Relaxed structures: amorphous Si50La35Zr15 oxide

A learned potential made each cell by melting and quenching, and DFT then relaxed it at 0 K.

A cell of the glass, with its volume free (La12O64Si17Zr6), relaxed in r2SCAN+rVV10:
99
Lattice="11.2469 0 0 0 11.2469 0 0 0 11.2469" pbc="T T T"
O 10.023 4.059 0.092
Zr 2.873 9.511 0.227
O 2.98 7.433 0.393
La 11.052 8.105 0.371
O 7.407 8.888 0.374
O 8.893 6.849 0.529
O 3.289 3.013 0.556
O 4.804 9.488 0.737
O 2.918 0.229 0.869
O 8.657 1.703 1.339
Zr 1.718 1.795 1.376
O 0.15 6.027 1.418
Si 8.13 7.915 1.472
Si 10.678 4.545 1.566
O 5.046 5.526 1.815
O 1.54 9.281 1.831
O 0.749 3.666 2.034
La 2.495 5.489 1.957
O 5.302 1.11 2.07
O 6.767 7.46 2.248
La 7.228 3.115 2.292
O 9.277 8.635 2.298
O 0.511 0.653 2.549
O 9.421 4.51 2.591
Si 5.843 6.258 3.036
O 2.916 2.343 3.131
La 5.15 9.747 3.131
Si 4.421 1.758 3.291
Si 1.637 8.907 3.405
O 1.818 7.319 3.489
O 6.924 5.349 3.77
O 4.748 7.21 3.781
Si 0.312 0.096 4.008
O 5.392 2.862 3.962
O 0.336 9.684 4.076
O 6.908 10.08 4.226
O 4.323 0.505 4.342
O 2.904 9.439 4.343
O 10.022 0.377 4.514
O 8.086 2.172 4.491
O 2.799 5.142 4.484
La 8.925 9.395 4.537
O 10.59 3.03 4.738
La 9.051 4.983 4.869
O 9.98 7.265 4.917
O 1.342 0.706 5.085
Si 9.543 1.858 5.093
La 1.635 3.253 5.144
Zr 3.126 6.958 5.208
Zr 3.056 11.021 5.888
La 6.096 1.901 5.999
O 1.345 7.408 6.118
Si 11.001 7.1 6.155
O 7.43 3.945 6.331
O 4.705 7.944 6.388
O 10.938 5.509 6.524
O 3.136 1.845 6.646
O 9.643 1.713 6.704
O 8.081 8.863 6.771
O 4.823 11.148 6.777
O 7.441 0.485 7.303
O 3.435 5.968 7.267
O 6.143 5.939 7.44
O 10.504 8.068 7.414
O 2.288 9.894 7.374
Si 4.789 6.821 7.581
O 1.417 3.404 7.675
Si 7.176 4.718 7.699
Si 8.94 0.789 7.836
Si 9.275 9.025 7.84
La 6.044 9.676 7.784
O 9.758 10.589 7.888
Si 2.375 2.169 8.07
O 8.554 5.248 8.356
La 1.263 5.697 8.376
O 1.686 0.804 8.64
O 6.441 3.624 8.695
Si 2.173 10.489 8.87
O 4.948 7.647 8.97
O 9.034 1.56 9.245
O 3.464 2.628 9.23
O 8.613 8.704 9.325
O 3.652 10.472 9.616
O 10.822 6.583 9.862
O 6.885 10.699 9.914
O 1.318 9.611 9.979
Si 6.151 4.052 10.25
Zr 9.186 5.528 10.242
O 4.638 4.722 10.267
O 2.05 4.787 10.324
Si 3.279 3.787 10.398
Si 8.102 9.815 10.468
O 7.081 5.296 10.701
La 5.033 0.751 11.04
O 9.459 10.48 11.041
Zr 9.773 1.303 11.087
O 0.438 1.677 11.145
O 6.254 2.796 11.216
La 5.282 7.147 11.205

A cell of the glass, with its volume free (La12O62Si17Zr5), relaxed in r2SCAN+rVV10:
96
Lattice="11.0517 0 0 0 11.0517 0 0 0 11.0517" pbc="T T T"
La 6.304 1.498 0.01
O 4.528 9.404 0.002
O 6.868 3.88 0.076
Si 0.291 4.438 0.237
La 10.97 8.064 0.392
O 10.856 0.011 0.568
O 4.088 3.069 0.743
O 8.741 9.68 0.66
O 2.299 8.084 0.87
O 10.563 3.264 0.989
O 0.369 5.824 1.094
O 2.266 1.42 1.229
Si 7.806 8.395 1.235
O 8.591 1.292 1.356
Si 9.419 10.971 1.4
O 8.926 7.291 1.518
Si 6.67 4.366 1.624
La 3.116 5.949 1.558
La 3.079 10.199 1.647
O 5.588 5.541 1.655
Si 3.047 2.656 1.931
O 5.373 0.454 2.214
O 8.173 4.581 2.304
O 6.279 2.942 2.43
O 2.223 3.89 2.503
O 6.939 8.868 2.459
Zr 9.347 2.99 2.557
O 0.208 8.693 2.815
O 9.586 10.646 2.991
Si 5.409 1.774 3.134
O 3.85 2.224 3.332
La 10.134 6.31 3.311
O 3.877 9.109 3.545
O 1.816 6.187 3.69
O 10.555 4.008 3.781
Si 10.304 9.45 3.881
La 6.214 9.76 4.309
O 8.642 2.155 4.364
O 6.062 1.432 4.577
O 9.366 8.328 4.589
O 2.45 10.855 4.748
O 0.763 1.843 4.797
La 2.21 3.679 4.863
Si 3.17 9.399 4.972
Si 2.297 6.739 5.117
O 10.99 10.281 5.145
O 8.871 5.672 5.238
Si 7.519 1.542 5.337
O 3.889 6.614 5.324
O 1.926 8.353 5.327
Si 1.064 0.395 5.375
O 6.508 7.981 5.633
O 7.7 0.059 5.907
La 9.853 3.752 6.02
O 4.144 3.405 6.123
O 4.329 9.388 6.081
O 1.437 5.847 6.19
Zr 8.194 7.176 6.371
O 7.512 2.67 6.53
Zr 4.9 7.416 6.937
O 1.266 0.489 7.015
O 0.928 3.211 7.35
La 0.359 8.365 7.444
O 9.127 8.672 7.356
O 9.964 1.567 7.529
Si 4.483 3.921 7.579
O 6.748 6.486 7.606
O 10.086 6.11 7.669
Si 0.479 1.72 7.807
O 4.309 5.527 7.786
O 2.902 7.795 7.879
Si 7.415 3.017 8.129
La 8.492 10.747 8.151
O 5.934 3.649 8.321
O 8.546 4.165 8.314
La 1.91 5.369 8.58
O 3.394 3.358 8.673
Si 9.418 5.428 8.988
O 5.232 8.287 8.951
O 7.593 1.766 9.073
O 10.638 10.106 9.162
O 0.9 1.395 9.435
O 1.022 7.48 9.506
O 10.665 4.744 9.803
O 6.766 10.406 9.812
La 6.176 5.867 9.86
O 8.514 6.322 9.913
Zr 3.079 8.231 9.88
O 4.34 1.018 10.013
Si 0.542 10.951 10.14
Zr 2.905 2.197 10.249
Si 5.872 9.149 10.184
O 3.664 6.377 10.333
O 1.935 10.19 10.358
O 1.796 4.08 10.774
O 6.792 8.055 11.023

A cell of the glass, with its volume free (La12O62Si17Zr5), relaxed in r2SCAN+rVV10:
96
Lattice="10.9302 0 0 0 10.9302 0 0 0 10.9302" pbc="T T T"
Si 10.294 2.317 0.104
O 8.254 8.071 0.222
O 8.683 2.44 0.264
O 9.335 5.4 0.285
O 6.893 0.52 0.539
O 2.108 0.57 0.563
O 4.389 5.052 0.552
O 2.799 7.143 0.717
Zr 4.809 7.13 0.93
Si 9.726 8.413 0.904
Si 7.487 1.827 1.244
O 5.695 8.998 1.17
O 6.504 3.111 1.381
O 0.002 1.965 1.521
O 0.851 5.506 1.469
O 4.516 0.437 1.588
Si 10.193 5.636 1.648
Si 3.114 1.215 1.711
O 9.83 9.793 1.691
O 3.223 2.83 1.764
O 6.328 6.07 1.88
O 9.827 7.205 2.044
Zr 0.665 10.734 1.983
Zr 1.973 7.107 2.582
O 7.892 1.318 2.73
O 9.642 4.706 2.824
O 1.572 9.146 2.788
La 4.913 4.228 2.865
O 4.114 7.483 2.907
La 6.214 10.404 3.049
O 2.234 0.885 3.078
La 1.299 3.49 3.111
O 2.624 5.405 3.447
La 7.817 6.708 3.521
O 10.696 0.293 3.744
O 8.257 9.577 4.082
La 8.766 2.957 4.216
O 0.475 6.879 4.298
O 7.287 4.748 4.439
Si 4.516 7.433 4.507
Si 9.595 10.358 4.543
O 5.95 8.239 4.627
O 5.772 2.436 4.713
O 4.497 0.121 4.995
O 4.759 5.896 5.014
O 0.009 3.027 5.1
La 2.171 10.373 5.133
O 2.52 3.392 5.163
O 3.184 8.049 5.199
O 10.582 9.28 5.33
Si 10.516 7.61 5.435
O 9.044 0.592 5.562
O 8.926 7.282 5.555
Si 5.289 1.298 5.756
La 2.322 5.756 6.035
Si 1.282 2.911 6.165
O 6.621 0.464 6.452
O 7.986 2.755 6.515
La 6.199 4.367 6.46
Si 8.089 1.191 6.726
O 1.483 1.38 6.692
La 7.222 8.642 6.695
O 0.353 7.279 6.816
O 4.655 2.136 7.034
O 1.237 4.088 7.278
O 6.528 6.535 7.437
O 2.763 10.012 7.437
O 4.667 8.208 7.755
O 4.051 5.605 7.956
O 8.748 0.657 8.082
Si 5.161 6.732 8.299
Si 3.315 8.865 8.415
O 8.889 8.239 8.518
O 0.114 10.07 8.467
Si 4.685 2.471 8.685
O 2.23 7.682 8.698
Zr 0.187 7.93 8.751
La 2.138 0.804 8.95
O 5.885 3.512 8.858
O 8.64 4.595 8.938
Si 9.862 0.049 9.072
O 3.213 2.97 9.156
O 0.147 5.954 9.284
O 6.642 9.407 9.295
O 4.803 1.028 9.397
Si 9.962 4.893 9.734
Si 8.096 8.931 9.774
O 3.654 9.57 9.835
O 10.685 1.2 9.885
O 5.525 6.807 9.877
La 2.545 5.11 10.087
O 8.984 10.237 10.177
O 10.914 3.64 10.303
La 6.883 4.726 10.591
Zr 5.348 10.433 10.657
O 10.922 8.257 10.779

A cell of the glass, with its volume free (La12O62Si17Zr5), relaxed in r2SCAN+rVV10:
96
Lattice="10.8468 0 0 0 10.8468 0 0 0 10.8468" pbc="T T T"
Si 8.907 2.532 0.456
O 4.888 0.345 0.59
O 9.22 4.084 0.719
O 7.199 6.172 0.745
O 2.792 9.55 0.713
Si 3.31 0.294 0.837
Si 6.994 7.788 0.874
O 10.08 1.578 1.03
Si 1.242 9.143 1.046
O 5.35 3.663 1.144
O 1.132 5.118 1.058
O 8.568 8.311 1.129
O 7.479 2.004 1.163
Zr 9.593 10.442 1.353
O 3.458 6.539 1.501
O 1.036 7.622 1.474
La 1.352 2.793 1.684
Si 1.932 6.31 1.886
Si 6.419 2.838 2.118
La 9.552 6.059 2.059
O 2.844 0.999 2.211
O 6.035 7.973 2.188
O 0.639 10.098 2.228
La 6.221 10.315 2.583
La 5.261 5.725 2.682
O 7.071 4.027 2.95
O 5.634 1.795 3.034
O 8.584 10.525 3.003
O 3.069 4.168 3.1
O 1.378 6.27 3.445
O 0.49 1.914 3.702
O 9.84 4.141 3.684
O 7.899 6.463 3.664
O 4.573 10.522 4.133
La 1.979 0.064 4.278
O 10.437 8.101 4.325
Si 10.754 3.149 4.588
Si 7.077 7.42 4.647
Si 1.038 7.451 4.587
O 2.289 8.511 4.567
O 6.868 9.02 4.581
Si 2.742 3.92 4.655
O 5.607 6.745 4.83
Zr 5.049 1.483 5.047
O 7.273 1.198 5.147
O 3.249 2.423 5.088
O 1.192 3.978 5.089
La 7.88 4.282 5.185
La 9.047 9.847 5.282
O 5.701 3.515 5.372
O 3.315 5.073 5.705
La 4.404 8.654 5.783
O 9.92 2.74 5.915
O 1.097 6.646 6.022
O 0.334 10.581 6.016
O 7.949 7.323 6.076
O 3.527 0.086 6.308
Si 7.281 1.43 6.754
Si 2.341 5.949 6.797
O 5.669 1.431 7.117
O 7.824 2.889 7.275
O 3.394 7.061 7.319
La 4.879 3.95 7.412
O 6.732 5.491 7.432
O 8.047 0.232 7.493
Si 7.062 7.101 7.453
O 5.834 8.105 7.588
Si 0.392 10.413 7.64
Si 3.238 0.139 7.897
O 1.963 4.886 7.948
Zr 9.847 2.655 8.03
O 10.218 9.201 8.021
O 1.908 10.063 8.141
O 2.968 1.77 8.248
O 0.073 1.002 8.303
O 9.968 4.6 8.437
O 8.067 7.301 8.707
O 4.355 10.245 8.781
La 6.451 0.288 9.547
O 5.744 2.851 9.505
Si 2.279 2.33 9.609
La 7.917 5.021 9.616
La 4.029 7.703 9.595
O 8.623 2.402 9.714
O 0.875 3.109 9.75
Zr 0.756 5.377 9.683
Zr 9.411 8.486 9.724
O 5.015 5.307 9.81
O 1.918 6.902 9.762
O 9.988 6.57 10.33
O 3.277 3.397 10.383
Si 4.864 3.825 10.441
O 8.521 10.314 10.444
O 6.266 8.62 10.54
O 2.273 1.065 10.64
O 0.137 9.416 10.745
